Relaxed surfaces of LaSi2Cl2N3 (R32)

Miller indices refer to the conventional cell with roughly a = 5.5 Å, c = 16.9 Å. A slab's termination, or an adsorbate's site, needn't be the most stable one. Unless it was free, the lattice is the bulk crystal's, which may come from another functional.

A (0001) slab (6 Cl, 3 La, 9 N and 6 Si atoms), relaxed in r2SCAN:
24
Lattice="5.5953 0 0 -2.7976 4.8456 0 0 0 31.6707" pbc="T T F"
Cl 0 0 7.842
Si 0 0 9.962
N 4.042 0.538 10.391
N 1.242 1.076 10.391
N 3.108 3.232 10.391
La 0 3.23 10.466
Si 2.798 1.615 10.712
Cl 2.798 1.615 12.985
Cl 0 3.23 13.258
Si 0 3.23 15.502
N 0.261 1.615 15.835
La 2.798 1.615 15.835
N -1.529 3.812 15.835
N 1.268 4.264 15.835
Si 0 0 16.169
Cl 0 0 18.412
Cl 2.798 1.615 18.686
Si 2.798 1.615 20.959
La 0 0 21.205
N 1.242 2.155 21.28
N -1.553 2.692 21.28
N 0.311 4.844 21.28
Si 0 3.23 21.709
Cl 0 3.23 23.829

A (0001) slab (6 Cl, 3 La, 9 N and 6 Si atoms), relaxed in r2SCAN:
24
Lattice="5.5953 0 0 -2.7976 4.8456 0 0 0 32.215" pbc="T T F"
Cl 0 0 7.696
La 0 0 10.234
N 1.301 2.266 10.707
N -1.485 2.586 10.707
N 0.184 4.839 10.707
Si 2.798 1.615 10.821
Si 0 3.23 11.147
Cl 0 3.23 13.285
Cl 0 0 13.493
Si 0 0 15.727
N 4.057 0.566 16.107
N 1.259 1.049 16.107
La 0 3.23 16.107
N 3.076 3.23 16.107
Si 2.798 1.615 16.488
Cl 2.798 1.615 18.722
Cl 0 3.23 18.93
Si 0 3.23 21.068
Si 0 0 21.394
N 0.184 1.622 21.508
N -1.485 3.875 21.508
N 1.301 4.194 21.508
La 2.798 1.615 21.981
Cl 2.798 1.615 24.519
